Relaxed structures from a DFT study of CHCCHCHCHC adsorbed on Ir(111)

They can include metastable forms and reference structures, such as a clean host or a free molecule. Learned potentials proposed many of the starting structures, and made any amorphous part.

A slab (C6H4Ir96), relaxed in rev-vdW-DF2 with the first 64 atoms held:
106
Lattice="10.9144 0 0 -5.4572 9.4522 0 0 0 30" pbc="T T F"
Ir 1.364 0.788 6
Ir 4.093 0.788 6
Ir 6.822 0.788 6
Ir 9.55 0.788 6
Ir 0 3.151 6
Ir 2.729 3.151 6
Ir 5.457 3.151 6
Ir 8.186 3.151 6
Ir -1.364 5.514 6
Ir 1.364 5.514 6
Ir 4.093 5.514 6
Ir 6.822 5.514 6
Ir -2.729 7.877 6
Ir 0 7.877 6
Ir 2.729 7.877 6
Ir 5.457 7.877 6
Ir 0 0 8.228
Ir 2.729 0 8.228
Ir 5.457 0 8.228
Ir 8.186 0 8.228
Ir -1.364 2.363 8.228
Ir 1.364 2.363 8.228
Ir 4.093 2.363 8.228
Ir 6.822 2.363 8.228
Ir -2.729 4.726 8.228
Ir 0 4.726 8.228
Ir 2.729 4.726 8.228
Ir 5.457 4.726 8.228
Ir -4.093 7.089 8.228
Ir -1.364 7.089 8.228
Ir 1.364 7.089 8.228
Ir 4.093 7.089 8.228
Ir 0 1.575 10.456
Ir 2.729 1.575 10.456
Ir 5.457 1.575 10.456
Ir 8.186 1.575 10.456
Ir -1.364 3.938 10.456
Ir 1.364 3.938 10.456
Ir 4.093 3.938 10.456
Ir 6.822 3.938 10.456
Ir -2.729 6.301 10.456
Ir 0 6.301 10.456
Ir 2.729 6.301 10.456
Ir 5.457 6.301 10.456
Ir -4.093 8.665 10.456
Ir -1.364 8.665 10.456
Ir 1.364 8.665 10.456
Ir 4.093 8.665 10.456
Ir 1.364 0.788 12.684
Ir 4.093 0.788 12.684
Ir 6.822 0.788 12.684
Ir 9.55 0.788 12.684
Ir 0 3.151 12.684
Ir 2.729 3.151 12.684
Ir 5.457 3.151 12.684
Ir 8.186 3.151 12.684
Ir -1.364 5.514 12.684
Ir 1.364 5.514 12.684
Ir 4.093 5.514 12.684
Ir 6.822 5.514 12.684
Ir -2.729 7.877 12.684
Ir 0 7.877 12.684
Ir 2.729 7.877 12.684
Ir 5.457 7.877 12.684
Ir 0.016 0.006 14.905
Ir 2.726 0.008 14.901
Ir -1.348 2.375 14.894
Ir 1.367 2.374 14.898
Ir 4.083 2.369 14.893
Ir 6.824 2.363 14.893
Ir -2.716 4.727 14.896
Ir 0.021 4.721 14.928
Ir 2.718 4.717 14.936
Ir 5.45 4.725 14.895
Ir -1.359 7.091 14.897
Ir 1.368 7.071 14.9
Ir 4.088 7.088 14.896
Ir 6.822 7.084 14.893
Ir 0.003 9.449 14.889
Ir 2.738 9.45 14.891
Ir -0.033 1.53 17.144
Ir 2.796 1.52 17.146
Ir 5.47 1.577 17.079
Ir 8.205 1.572 17.078
Ir -1.415 3.944 17.081
Ir 4.166 3.936 17.084
Ir 6.832 3.939 17.078
Ir -2.702 6.293 17.075
Ir 5.45 6.296 17.075
Ir -4.08 8.604 17.072
Ir -1.35 8.663 17.076
Ir 1.375 8.714 17.059
Ir 4.103 8.666 17.074
Ir 0.009 6.323 17.174
Ir 2.742 6.322 17.17
Ir 1.378 3.919 17.334
C 1.385 2.212 18.429
C 1.376 6.262 18.764
C 1.381 4.886 19.113
H 1.377 7.053 19.526
C 1.39 1.992 19.823
H 1.394 0.953 20.163
C 1.388 4.383 20.409
C 1.392 3.024 20.75
H 1.39 5.118 21.221
H 1.397 2.759 21.81

A slab (C6H4Ir96), relaxed in rev-vdW-DF2 with the first 64 atoms held:
106
Lattice="10.9144 0 0 -5.4572 9.4522 0 0 0 30" pbc="T T F"
Ir 1.364 0.788 6
Ir 4.093 0.788 6
Ir 6.822 0.788 6
Ir 9.55 0.788 6
Ir 0 3.151 6
Ir 2.729 3.151 6
Ir 5.457 3.151 6
Ir 8.186 3.151 6
Ir -1.364 5.514 6
Ir 1.364 5.514 6
Ir 4.093 5.514 6
Ir 6.822 5.514 6
Ir -2.729 7.877 6
Ir 0 7.877 6
Ir 2.729 7.877 6
Ir 5.457 7.877 6
Ir 0 0 8.228
Ir 2.729 0 8.228
Ir 5.457 0 8.228
Ir 8.186 0 8.228
Ir -1.364 2.363 8.228
Ir 1.364 2.363 8.228
Ir 4.093 2.363 8.228
Ir 6.822 2.363 8.228
Ir -2.729 4.726 8.228
Ir 0 4.726 8.228
Ir 2.729 4.726 8.228
Ir 5.457 4.726 8.228
Ir -4.093 7.089 8.228
Ir -1.364 7.089 8.228
Ir 1.364 7.089 8.228
Ir 4.093 7.089 8.228
Ir 0 1.575 10.456
Ir 2.729 1.575 10.456
Ir 5.457 1.575 10.456
Ir 8.186 1.575 10.456
Ir -1.364 3.938 10.456
Ir 1.364 3.938 10.456
Ir 4.093 3.938 10.456
Ir 6.822 3.938 10.456
Ir -2.729 6.301 10.456
Ir 0 6.301 10.456
Ir 2.729 6.301 10.456
Ir 5.457 6.301 10.456
Ir -4.093 8.665 10.456
Ir -1.364 8.665 10.456
Ir 1.364 8.665 10.456
Ir 4.093 8.665 10.456
Ir 1.364 0.788 12.684
Ir 4.093 0.788 12.684
Ir 6.822 0.788 12.684
Ir 9.55 0.788 12.684
Ir 0 3.151 12.684
Ir 2.729 3.151 12.684
Ir 5.457 3.151 12.684
Ir 8.186 3.151 12.684
Ir -1.364 5.514 12.684
Ir 1.364 5.514 12.684
Ir 4.093 5.514 12.684
Ir 6.822 5.514 12.684
Ir -2.729 7.877 12.684
Ir 0 7.877 12.684
Ir 2.729 7.877 12.684
Ir 5.457 7.877 12.684
Ir 0.004 -0.001 14.895
Ir 2.735 0.004 14.907
Ir 5.452 0.01 14.904
Ir -1.365 2.368 14.895
Ir 1.376 2.374 14.911
Ir 4.093 2.367 14.871
Ir 6.808 2.36 14.9
Ir 0.042 4.702 14.943
Ir 2.74 4.715 14.898
Ir 5.461 4.721 14.909
Ir 8.185 4.724 14.897
Ir -1.359 7.079 14.899
Ir 1.369 7.078 14.915
Ir 4.1 7.078 14.895
Ir 6.811 7.08 14.893
Ir 2.726 9.448 14.885
Ir 2.664 1.509 17.107
Ir -0.043 1.563 17.062
Ir 8.168 1.576 17.084
Ir -1.37 3.934 17.09
Ir 6.885 3.946 17.078
Ir -2.746 6.304 17.083
Ir -0.012 6.306 17.078
Ir 2.725 6.372 17.142
Ir -4.099 8.643 17.062
Ir -1.36 8.611 17.073
Ir 1.36 8.678 17.08
Ir 4.095 8.719 17.07
Ir 5.491 1.536 17.201
Ir 4.144 3.959 17.16
Ir 5.481 6.316 17.237
Ir 1.286 3.924 17.369
C 4.102 2.352 18.368
C 3.396 5.053 18.707
C 4.148 6.248 18.801
C 2.97 2.071 19.197
C 2.182 4.519 19.314
C 1.942 3.111 19.404
H 4.125 6.951 19.641
H 2.964 1.211 19.874
H 1.55 5.192 19.902
H 1.074 2.799 19.99

A slab (C6H4Ir96), relaxed in rev-vdW-DF2 with the first 64 atoms held:
106
Lattice="10.9144 0 0 -5.4572 9.4522 0 0 0 30" pbc="T T F"
Ir 1.364 0.788 6
Ir 4.093 0.788 6
Ir 6.822 0.788 6
Ir 9.55 0.788 6
Ir 0 3.151 6
Ir 2.729 3.151 6
Ir 5.457 3.151 6
Ir 8.186 3.151 6
Ir -1.364 5.514 6
Ir 1.364 5.514 6
Ir 4.093 5.514 6
Ir 6.822 5.514 6
Ir -2.729 7.877 6
Ir 0 7.877 6
Ir 2.729 7.877 6
Ir 5.457 7.877 6
Ir 0 0 8.228
Ir 2.729 0 8.228
Ir 5.457 0 8.228
Ir 8.186 0 8.228
Ir -1.364 2.363 8.228
Ir 1.364 2.363 8.228
Ir 4.093 2.363 8.228
Ir 6.822 2.363 8.228
Ir -2.729 4.726 8.228
Ir 0 4.726 8.228
Ir 2.729 4.726 8.228
Ir 5.457 4.726 8.228
Ir -4.093 7.089 8.228
Ir -1.364 7.089 8.228
Ir 1.364 7.089 8.228
Ir 4.093 7.089 8.228
Ir 0 1.575 10.456
Ir 2.729 1.575 10.456
Ir 5.457 1.575 10.456
Ir 8.186 1.575 10.456
Ir -1.364 3.938 10.456
Ir 1.364 3.938 10.456
Ir 4.093 3.938 10.456
Ir 6.822 3.938 10.456
Ir -2.729 6.301 10.456
Ir 0 6.301 10.456
Ir 2.729 6.301 10.456
Ir 5.457 6.301 10.456
Ir -4.093 8.665 10.456
Ir -1.364 8.665 10.456
Ir 1.364 8.665 10.456
Ir 4.093 8.665 10.456
Ir 1.364 0.788 12.684
Ir 4.093 0.788 12.684
Ir 6.822 0.788 12.684
Ir 9.55 0.788 12.684
Ir 0 3.151 12.684
Ir 2.729 3.151 12.684
Ir 5.457 3.151 12.684
Ir 8.186 3.151 12.684
Ir -1.364 5.514 12.684
Ir 1.364 5.514 12.684
Ir 4.093 5.514 12.684
Ir 6.822 5.514 12.684
Ir -2.729 7.877 12.684
Ir 0 7.877 12.684
Ir 2.729 7.877 12.684
Ir 5.457 7.877 12.684
Ir 2.741 0.001 14.904
Ir -1.348 2.365 14.905
Ir 1.377 2.406 14.941
Ir 4.094 2.363 14.898
Ir 6.835 2.354 14.892
Ir -2.716 4.729 14.901
Ir 0.006 4.737 14.902
Ir 2.724 4.726 14.911
Ir 5.458 4.722 14.9
Ir -4.079 7.079 14.896
Ir -1.36 7.088 14.901
Ir 1.369 7.087 14.88
Ir 4.096 7.076 14.894
Ir -5.447 9.45 14.895
Ir 0.011 9.436 14.903
Ir 2.731 9.437 14.908
Ir 0.023 1.526 17.064
Ir 5.494 1.548 17.087
Ir 2.753 1.56 17.094
Ir 8.194 1.558 17.068
Ir -1.374 3.832 17.136
Ir 4.127 3.906 17.079
Ir 6.789 3.902 17.075
Ir 2.783 6.306 17.115
Ir 5.497 6.285 17.075
Ir -4.057 8.628 17.077
Ir -1.361 8.714 17.078
Ir 4.164 8.669 17.064
Ir -2.743 6.3 17.222
Ir 0 6.333 17.185
Ir 1.397 8.667 17.22
Ir 1.391 3.849 17.375
C -1.363 5.516 18.416
C 1.339 6.25 18.721
C 2.008 7.496 18.792
C -1.021 4.385 19.216
C 1.495 4.94 19.334
C 0.403 4.016 19.404
H 2.633 7.829 19.628
H -1.746 3.94 19.905
H 2.399 4.73 19.915
H 0.571 3.108 19.989

A slab (C6H4Ir96), relaxed in rev-vdW-DF2 with the first 64 atoms held:
106
Lattice="10.9144 0 0 -5.4572 9.4522 0 0 0 30" pbc="T T F"
Ir 1.364 0.788 6
Ir 4.093 0.788 6
Ir 6.822 0.788 6
Ir 9.55 0.788 6
Ir 0 3.151 6
Ir 2.729 3.151 6
Ir 5.457 3.151 6
Ir 8.186 3.151 6
Ir -1.364 5.514 6
Ir 1.364 5.514 6
Ir 4.093 5.514 6
Ir 6.822 5.514 6
Ir -2.729 7.877 6
Ir 0 7.877 6
Ir 2.729 7.877 6
Ir 5.457 7.877 6
Ir 0 0 8.228
Ir 2.729 0 8.228
Ir 5.457 0 8.228
Ir 8.186 0 8.228
Ir -1.364 2.363 8.228
Ir 1.364 2.363 8.228
Ir 4.093 2.363 8.228
Ir 6.822 2.363 8.228
Ir -2.729 4.726 8.228
Ir 0 4.726 8.228
Ir 2.729 4.726 8.228
Ir 5.457 4.726 8.228
Ir -4.093 7.089 8.228
Ir -1.364 7.089 8.228
Ir 1.364 7.089 8.228
Ir 4.093 7.089 8.228
Ir 0 1.575 10.456
Ir 2.729 1.575 10.456
Ir 5.457 1.575 10.456
Ir 8.186 1.575 10.456
Ir -1.364 3.938 10.456
Ir 1.364 3.938 10.456
Ir 4.093 3.938 10.456
Ir 6.822 3.938 10.456
Ir -2.729 6.301 10.456
Ir 0 6.301 10.456
Ir 2.729 6.301 10.456
Ir 5.457 6.301 10.456
Ir -4.093 8.665 10.456
Ir -1.364 8.665 10.456
Ir 1.364 8.665 10.456
Ir 4.093 8.665 10.456
Ir 1.364 0.788 12.684
Ir 4.093 0.788 12.684
Ir 6.822 0.788 12.684
Ir 9.55 0.788 12.684
Ir 0 3.151 12.684
Ir 2.729 3.151 12.684
Ir 5.457 3.151 12.684
Ir 8.186 3.151 12.684
Ir -1.364 5.514 12.684
Ir 1.364 5.514 12.684
Ir 4.093 5.514 12.684
Ir 6.822 5.514 12.684
Ir -2.729 7.877 12.684
Ir 0 7.877 12.684
Ir 2.729 7.877 12.684
Ir 5.457 7.877 12.684
Ir 2.729 0.005 14.896
Ir 5.469 0.011 14.911
Ir 8.186 0.004 14.871
Ir 4.136 2.339 14.942
Ir -1.36 2.358 14.908
Ir 1.364 2.362 14.897
Ir 6.832 2.352 14.899
Ir -2.721 4.715 14.895
Ir -0.011 4.717 14.894
Ir 2.734 4.716 14.899
Ir 5.462 4.716 14.915
Ir -1.36 7.088 14.895
Ir 1.371 7.093 14.907
Ir 4.088 7.099 14.904
Ir 6.819 7.086 14.885
Ir 5.444 9.449 14.9
Ir 0.064 1.583 17.078
Ir 2.723 1.571 17.09
Ir 1.347 3.941 17.083
Ir 4.082 3.943 17.078
Ir 6.819 4.009 17.142
Ir 2.734 6.249 17.073
Ir -0.005 6.281 17.062
Ir 5.453 6.316 17.08
Ir -2.726 6.356 17.07
Ir 1.3 8.599 17.106
Ir -4.11 8.665 17.085
Ir -1.407 8.652 17.063
Ir 8.237 1.597 17.16
Ir -1.34 3.953 17.236
Ir 4.126 8.626 17.203
Ir 5.379 1.562 17.371
C 2.735 9.443 18.369
C 7.489 2.691 18.707
C 8.241 3.886 18.8
C 1.602 9.161 19.196
C 6.274 2.159 19.314
C 6.032 0.751 19.403
H 8.219 4.589 19.639
H 5.643 2.832 19.902
H 1.594 8.302 19.873
H 5.164 0.441 19.99
